Relaxed structures from a DFT study of C2H2 adsorbed on Mo/N-terminated β-Mo2N(001)

They can include metastable forms and reference structures, such as a clean host or a free molecule. Learned potentials proposed many of the starting structures, and made any amorphous part.

A slab (C2H2Mo72N36), relaxed in rev-vdW-DF2 with the first 72 atoms held:
112
Lattice="12.0037 0 0 -3.0009 9.0027 0 0 0 25" pbc="T T F"
Mo 1.511 1.5 6
Mo 7.512 1.5 6
Mo -1.49 4.501 6
Mo 4.511 4.501 6
Mo 1.51 7.502 6
Mo 7.512 7.502 6
N 0.01 0 6.094
N 6.012 0 6.094
N 3.011 3.001 6.094
N 9.013 3.001 6.094
N 0.01 6.002 6.094
N 6.012 6.002 6.094
Mo 4.511 1.5 6.188
Mo 10.513 1.5 6.188
Mo 1.511 4.501 6.188
Mo 7.512 4.501 6.188
Mo -1.49 7.502 6.188
Mo 4.511 7.502 6.188
Mo 3.011 0 7.997
Mo 9.013 0 7.997
Mo 0.01 3.001 7.997
Mo 6.012 3.001 7.997
Mo 3.011 6.002 7.997
Mo 9.013 6.002 7.997
N 1.511 1.5 8.091
N 7.512 1.5 8.091
N -1.49 4.501 8.091
N 4.511 4.501 8.091
N 1.51 7.502 8.091
N 7.512 7.502 8.091
Mo 0.01 0 8.185
Mo 6.012 0 8.185
Mo 3.011 3.001 8.185
Mo 9.013 3.001 8.185
Mo 0.01 6.002 8.185
Mo 6.012 6.002 8.185
Mo 4.511 1.5 9.993
Mo 10.513 1.5 9.993
Mo 1.511 4.501 9.993
Mo 7.512 4.501 9.993
Mo -1.49 7.502 9.993
Mo 4.511 7.502 9.993
N 3.011 0 10.088
N 9.013 0 10.088
N 0.01 3.001 10.088
N 6.012 3.001 10.088
N 3.011 6.002 10.088
N 9.013 6.002 10.088
Mo 1.511 1.5 10.182
Mo 7.512 1.5 10.182
Mo -1.49 4.501 10.182
Mo 4.511 4.501 10.182
Mo 1.51 7.502 10.182
Mo 7.512 7.502 10.182
Mo 0.01 0 11.99
Mo 6.012 0 11.99
Mo 3.011 3.001 11.99
Mo 9.013 3.001 11.99
Mo 0.01 6.002 11.99
Mo 6.012 6.002 11.99
N 4.511 1.5 12.084
N 10.513 1.5 12.084
N 1.511 4.501 12.084
N 7.512 4.501 12.084
N -1.49 7.502 12.084
N 4.511 7.502 12.084
Mo 3.011 0 12.178
Mo 9.013 0 12.178
Mo 0.01 3.001 12.178
Mo 6.012 3.001 12.178
Mo 3.011 6.002 12.178
Mo 9.013 6.002 12.178
N 0.005 0.007 14.078
N 3.019 2.995 14.054
N 9.006 3.005 14.054
N 0.015 5.994 14.078
N 6.013 6.003 14.053
N 3.01 9 14.053
Mo 1.505 1.487 14.16
Mo 7.5 1.512 14.156
Mo 4.586 1.569 14.228
Mo 7.438 4.433 14.228
Mo -1.482 4.513 14.162
Mo 4.527 4.486 14.156
Mo -1.49 7.503 14.212
Mo 1.506 7.487 14.156
Mo 7.517 7.515 14.155
Mo 10.536 1.499 14.274
Mo 1.486 4.502 14.273
Mo 4.512 7.503 14.262
Mo 6.041 0.009 16.048
Mo 9.005 0.01 15.984
Mo 0.01 2.999 15.993
Mo 3.006 3.029 16.045
Mo 6.012 3 15.994
Mo 9.014 2.977 16.046
Mo 3.018 5.989 15.984
Mo 5.981 5.998 16.047
Mo 9.049 6.054 15.993
Mo -0.026 8.951 15.993
Mo -0.133 6.127 16.127
Mo -2.849 8.882 16.125
N 7.502 1.52 16.344
N 1.519 1.563 16.291
N 10.508 4.435 16.292
N 4.524 4.482 16.343
N 1.595 7.484 16.275
N 7.433 7.521 16.274
C -1.979 7.011 17.627
C -0.984 7.979 17.629
H 9.672 6.644 18.611
H -0.613 8.324 18.614

A slab (C2H2Mo72N36), relaxed in rev-vdW-DF2 with the first 72 atoms held:
112
Lattice="12.0037 0 0 -3.0009 9.0027 0 0 0 25" pbc="T T F"
Mo 1.511 1.5 6
Mo 7.512 1.5 6
Mo -1.49 4.501 6
Mo 4.511 4.501 6
Mo 1.51 7.502 6
Mo 7.512 7.502 6
N 0.01 0 6.094
N 6.012 0 6.094
N 3.011 3.001 6.094
N 9.013 3.001 6.094
N 0.01 6.002 6.094
N 6.012 6.002 6.094
Mo 4.511 1.5 6.188
Mo 10.513 1.5 6.188
Mo 1.511 4.501 6.188
Mo 7.512 4.501 6.188
Mo -1.49 7.502 6.188
Mo 4.511 7.502 6.188
Mo 3.011 0 7.997
Mo 9.013 0 7.997
Mo 0.01 3.001 7.997
Mo 6.012 3.001 7.997
Mo 3.011 6.002 7.997
Mo 9.013 6.002 7.997
N 1.511 1.5 8.091
N 7.512 1.5 8.091
N -1.49 4.501 8.091
N 4.511 4.501 8.091
N 1.51 7.502 8.091
N 7.512 7.502 8.091
Mo 0.01 0 8.185
Mo 6.012 0 8.185
Mo 3.011 3.001 8.185
Mo 9.013 3.001 8.185
Mo 0.01 6.002 8.185
Mo 6.012 6.002 8.185
Mo 4.511 1.5 9.993
Mo 10.513 1.5 9.993
Mo 1.511 4.501 9.993
Mo 7.512 4.501 9.993
Mo -1.49 7.502 9.993
Mo 4.511 7.502 9.993
N 3.011 0 10.088
N 9.013 0 10.088
N 0.01 3.001 10.088
N 6.012 3.001 10.088
N 3.011 6.002 10.088
N 9.013 6.002 10.088
Mo 1.511 1.5 10.182
Mo 7.512 1.5 10.182
Mo -1.49 4.501 10.182
Mo 4.511 4.501 10.182
Mo 1.51 7.502 10.182
Mo 7.512 7.502 10.182
Mo 0.01 0 11.99
Mo 6.012 0 11.99
Mo 3.011 3.001 11.99
Mo 9.013 3.001 11.99
Mo 0.01 6.002 11.99
Mo 6.012 6.002 11.99
N 4.511 1.5 12.084
N 10.513 1.5 12.084
N 1.511 4.501 12.084
N 7.512 4.501 12.084
N -1.49 7.502 12.084
N 4.511 7.502 12.084
Mo 3.011 0 12.178
Mo 9.013 0 12.178
Mo 0.01 3.001 12.178
Mo 6.012 3.001 12.178
Mo 3.011 6.002 12.178
Mo 9.013 6.002 12.178
N 5.991 0.022 14.057
N 3.009 3.004 14.061
N 9.021 2.994 14.059
N 0.011 5.997 14.059
N 6.002 6.009 14.059
N -2.97 8.98 14.055
Mo 1.527 1.487 14.157
Mo 7.513 1.525 14.161
Mo 10.525 1.481 14.234
Mo 4.518 4.514 14.165
Mo 7.509 4.501 14.235
Mo 10.493 4.509 14.163
Mo 1.502 7.511 14.162
Mo 4.507 7.528 14.234
Mo 7.527 7.473 14.159
Mo 4.516 1.518 14.281
Mo 1.512 4.505 14.263
Mo -1.464 7.514 14.261
Mo 9.007 0.018 15.972
Mo 0.019 2.979 15.977
Mo 6.04 3.043 16
Mo 3.015 6.012 15.977
Mo 0.01 8.997 15.98
Mo 0.022 0.042 16.05
Mo 2.981 3.008 16.057
Mo 8.965 3.043 16.104
Mo 8.904 5.888 16.093
Mo 0.038 6.027 16.056
Mo 6.06 5.957 16.103
Mo 3.03 8.964 16.051
N 1.537 1.492 16.348
N 7.493 1.484 16.297
N -1.383 4.489 16.272
N 4.47 4.509 16.299
N 1.518 7.519 16.347
N 7.51 7.602 16.27
C 8.229 4.246 17.724
C 7.253 5.211 17.724
H 8.798 4.064 18.658
H 7.069 5.778 18.659

A slab (C2H2Mo72N36), relaxed in rev-vdW-DF2 with the first 72 atoms held:
112
Lattice="12.0037 0 0 -3.0009 9.0027 0 0 0 25" pbc="T T F"
Mo 1.511 1.5 6
Mo 7.512 1.5 6
Mo -1.49 4.501 6
Mo 4.511 4.501 6
Mo 1.51 7.502 6
Mo 7.512 7.502 6
N 0.01 0 6.094
N 6.012 0 6.094
N 3.011 3.001 6.094
N 9.013 3.001 6.094
N 0.01 6.002 6.094
N 6.012 6.002 6.094
Mo 4.511 1.5 6.188
Mo 10.513 1.5 6.188
Mo 1.511 4.501 6.188
Mo 7.512 4.501 6.188
Mo -1.49 7.502 6.188
Mo 4.511 7.502 6.188
Mo 3.011 0 7.997
Mo 9.013 0 7.997
Mo 0.01 3.001 7.997
Mo 6.012 3.001 7.997
Mo 3.011 6.002 7.997
Mo 9.013 6.002 7.997
N 1.511 1.5 8.091
N 7.512 1.5 8.091
N -1.49 4.501 8.091
N 4.511 4.501 8.091
N 1.51 7.502 8.091
N 7.512 7.502 8.091
Mo 0.01 0 8.185
Mo 6.012 0 8.185
Mo 3.011 3.001 8.185
Mo 9.013 3.001 8.185
Mo 0.01 6.002 8.185
Mo 6.012 6.002 8.185
Mo 4.511 1.5 9.993
Mo 10.513 1.5 9.993
Mo 1.511 4.501 9.993
Mo 7.512 4.501 9.993
Mo -1.49 7.502 9.993
Mo 4.511 7.502 9.993
N 3.011 0 10.088
N 9.013 0 10.088
N 0.01 3.001 10.088
N 6.012 3.001 10.088
N 3.011 6.002 10.088
N 9.013 6.002 10.088
Mo 1.511 1.5 10.182
Mo 7.512 1.5 10.182
Mo -1.49 4.501 10.182
Mo 4.511 4.501 10.182
Mo 1.51 7.502 10.182
Mo 7.512 7.502 10.182
Mo 0.01 0 11.99
Mo 6.012 0 11.99
Mo 3.011 3.001 11.99
Mo 9.013 3.001 11.99
Mo 0.01 6.002 11.99
Mo 6.012 6.002 11.99
N 4.511 1.5 12.084
N 10.513 1.5 12.084
N 1.511 4.501 12.084
N 7.512 4.501 12.084
N -1.49 7.502 12.084
N 4.511 7.502 12.084
Mo 3.011 0 12.178
Mo 9.013 0 12.178
Mo 0.01 3.001 12.178
Mo 6.012 3.001 12.178
Mo 3.011 6.002 12.178
Mo 9.013 6.002 12.178
N 9.016 3.002 14.05
N -0.002 0.004 14.053
N 3.015 2.992 14.057
Mo -1.503 4.524 14.13
N 0.004 6.013 14.067
N 6.007 5.992 14.057
N 3.025 8.987 14.056
Mo 10.449 1.448 14.233
Mo 1.535 1.505 14.161
Mo 4.511 1.475 14.242
Mo 7.524 1.486 14.154
Mo 1.518 4.504 14.243
Mo 4.502 4.488 14.167
Mo 1.501 7.488 14.174
Mo 7.494 7.517 14.152
Mo 7.509 4.499 14.261
Mo -1.489 7.519 14.262
Mo 4.553 7.529 14.25
Mo 0.022 0.012 16.046
Mo 3.005 0.015 16
Mo 6.009 0.013 16.048
Mo 9.006 -0.001 15.991
Mo 6.016 2.98 15.976
Mo 8.985 2.983 16.044
Mo 0.041 3.094 16.046
Mo 8.987 6.02 15.979
Mo 2.979 3.087 16.127
Mo 2.972 5.936 16.058
Mo 0.082 5.961 16.1
Mo 6.046 6.02 16.053
N 10.406 4.535 16.249
N 1.519 1.494 16.309
N 7.514 1.481 16.345
N 4.612 4.498 16.298
N 1.521 7.527 16.317
N 7.51 7.548 16.339
C 0.734 4.345 17.59
C 2.148 4.404 17.578
H 0.114 4.713 18.434
H 2.734 4.803 18.435
